Relaxed structures from a DFT study of gaseous SbH(NHMe)2; name: hydridobis(methylamido)antimony

They can include metastable forms and fragments. An ion may have rearranged or come apart. Learned potentials proposed many of the starting structures.

The neutral form of SbH(NHMe)2 (2 C, 9 H, 2 N and 1 Sb atoms, singlet), relaxed in ωB97X-D3(BJ):
14
pbc="F F F"
Sb 1.405 0.778 1.073
H 0.735 2.042 0.139
C -1.606 0.195 0.934
N -0.416 0.274 1.765
H -1.6 1.027 0.212
H -1.693 -0.744 0.355
H -2.521 0.301 1.544
H -0.4 -0.423 2.497
C 0.736 -0.471 -1.653
N 1.706 -0.334 -0.578
H 0.252 0.503 -1.831
H -0.066 -1.205 -1.448
H 1.231 -0.766 -2.594
H 2.236 -1.178 -0.416

The cation of SbH(NHMe)2 (2 C, 9 H, 2 N and 1 Sb atoms, charge +1, doublet), relaxed in ωB97X-D3(BJ):
14
pbc="F F F"
Sb -0.949 1.693 0.102
H 0.615 2.321 -0.148
C 0.365 -0.148 -1.974
N -0.825 0.298 -1.246
H 0.222 -0.047 -3.061
H 0.606 -1.2 -1.75
H 1.229 0.47 -1.689
H -1.696 -0.098 -1.571
C 0.012 -0.914 1.749
N -0.014 0.515 1.692
H -0.577 -1.266 2.618
H -0.379 -1.342 0.818
H 1.052 -1.252 1.924
H 0.339 0.97 2.536

The anion of SbH(NHMe)2 (2 C, 9 H, 2 N and 1 Sb atoms, charge -1, doublet), relaxed in ωB97X-D3(BJ):
14
pbc="F F F"
Sb 1.146 0.329 0.945
H 0.249 1.346 -0.116
C -1.976 0.407 1.485
N -0.694 0.486 2.153
H -1.999 1.146 0.664
H -2.204 -0.58 1.019
H -2.828 0.65 2.157
H -0.642 -0.241 2.863
C 1.253 -0.494 -2.113
N 2.089 -0.305 -0.947
H 0.653 0.419 -2.277
H 0.523 -1.334 -2.039
H 1.841 -0.661 -3.043
H 2.589 -1.169 -0.751
